Relaxed structures: Pnnm RuP2(101) on Fm-3m LiI(100)

1 cell of RuP2(101) on 2 of LiI(100), with [010] along [001]; the film is strained by +1.8% and +1.3% in the plane and −0.2% along its normal. The learned potential PET-MAD placed the film on the substrate, for up to three pairs of terminations. DFT then relaxed up to 6 Å on each side of the interface, with the rest of the substrate held and the rest of the film rigid, and the same atoms of each slab alone.

The interface (14 I, 14 Li, 36 P and 18 Ru atoms), relaxed in r2SCAN+rVV10:
82
Lattice="4.2215 4.2215 0 -4.2215 4.2215 0 0 0 56" pbc="T T F"
I -2.106 2.107 7.514
I -2.106 6.328 7.514
Li -4.216 4.223 7.78
Li 0.005 4.223 7.78
Li -2.097 2.118 10.443
Li -2.097 6.339 10.443
I -4.218 4.219 10.574
I 0.003 4.219 10.574
Li 0 0 13.493
I -2.111 2.111 13.493
I 2.111 2.111 13.493
Li 0 4.221 13.493
I 0 0 16.478
Li -2.111 2.111 16.478
Li 2.111 2.111 16.478
I 0 4.221 16.478
Li 0 0 19.463
I -2.111 2.111 19.463
I 2.111 2.111 19.463
Li 0 4.221 19.463
Li 2.12 2.154 22.417
I -4.196 4.242 22.439
I -0.013 4.207 22.444
Li 2.079 6.332 22.42
Li 0.098 4.056 25.425
Li -4.037 4.156 25.417
I 2.104 6.181 25.421
I -1.929 6.372 25.445
P -0.442 3.605 28.04
P -3.631 4.647 27.985
Ru 1.627 2.514 28.338
Ru -2.514 2.588 28.354
P 2.72 4.631 28.675
P -0.418 5.722 28.676
P 0.604 2.549 30.395
P -2.57 3.611 30.395
Ru -1.498 5.719 30.808
Ru 2.711 5.709 30.813
P 0.628 4.663 31.215
P -0.458 7.809 31.211
P -1.539 2.593 32.897
P -2.594 5.746 32.904
Ru -0.477 4.69 33.306
Ru 3.744 4.69 33.305
P 1.64 3.641 33.706
P 0.583 6.789 33.711
P -0.515 1.569 35.406
P -1.57 4.722 35.413
Ru 0.547 3.666 35.815
Ru 0.547 7.888 35.814
P 1.607 5.765 36.22
P -1.558 6.838 36.215
P 0.509 0.545 37.915
P -0.546 3.698 37.922
Ru 1.571 2.641 38.324
Ru 1.571 6.864 38.323
P 2.631 4.741 38.729
P -0.534 5.814 38.724
P 0.478 2.674 40.431
P -2.689 3.742 40.424
Ru -1.626 5.839 40.833
Ru 2.595 5.84 40.832
P 3.655 3.717 41.238
P 0.491 4.79 41.233
P 1.502 1.65 42.94
P -1.665 2.718 42.933
Ru -0.602 4.815 43.342
Ru 3.619 4.815 43.341
P 1.515 3.766 43.742
P 0.458 6.914 43.747
P -0.608 1.678 45.441
P -1.687 4.823 45.443
Ru -3.782 3.792 45.814
Ru 0.421 3.779 45.814
P 2.547 2.719 46.233
P 1.5 5.886 46.233
P 0.444 0.623 48.111
P -0.625 3.776 48.116
Ru 1.542 2.778 48.229
Ru 1.443 6.899 48.23
P 2.482 4.845 48.599
P -0.626 5.963 48.602

The strained slab of Pnnm RuP2(101) alone (36 P and 18 Ru atoms), relaxed in r2SCAN+rVV10:
54
Lattice="4.2215 4.2215 0 -4.2215 4.2215 0 0 0 33.6" pbc="T T F"
P -0.458 3.577 6.526
P -3.564 4.694 6.525
Ru 1.593 2.532 6.854
Ru -2.518 2.643 6.854
P 2.69 4.68 7.071
P -0.444 5.767 7.071
P 0.616 2.548 8.899
P -2.535 3.62 8.898
Ru -1.461 5.716 9.28
Ru 2.74 5.697 9.28
P 0.643 4.668 9.686
P -0.433 7.814 9.688
P -1.513 2.589 11.374
P -2.568 5.743 11.382
Ru -0.451 0.465 11.783
Ru -0.451 4.686 11.784
P 1.666 3.637 12.183
P 0.609 6.785 12.189
P -0.489 1.565 13.883
P -1.544 4.718 13.891
Ru -3.649 3.663 14.292
Ru 0.573 3.662 14.293
P 1.633 5.761 14.698
P -1.532 6.835 14.692
P 0.535 0.541 16.392
P -0.52 3.694 16.4
Ru -2.625 2.639 16.801
Ru 1.597 2.638 16.802
P 2.657 4.737 17.207
P -0.508 5.811 17.201
P 0.504 2.67 18.909
P -2.663 3.739 18.901
Ru -1.601 1.614 19.31
Ru -1.6 5.835 19.311
P 3.681 3.713 19.716
P 0.517 4.787 19.71
P 1.528 1.646 21.418
P -1.639 2.714 21.41
Ru -0.576 0.59 21.819
Ru -0.576 4.811 21.82
P 1.541 3.762 22.219
P 0.484 6.91 22.225
P -0.582 1.675 23.918
P -1.661 4.819 23.92
Ru -3.756 3.788 24.291
Ru 0.447 3.775 24.291
P 2.573 2.715 24.71
P 1.526 5.883 24.711
P 0.47 0.62 26.589
P -0.599 3.772 26.593
Ru 1.568 2.775 26.706
Ru 1.469 6.895 26.707
P 2.508 4.841 27.076
P -0.6 5.96 27.079
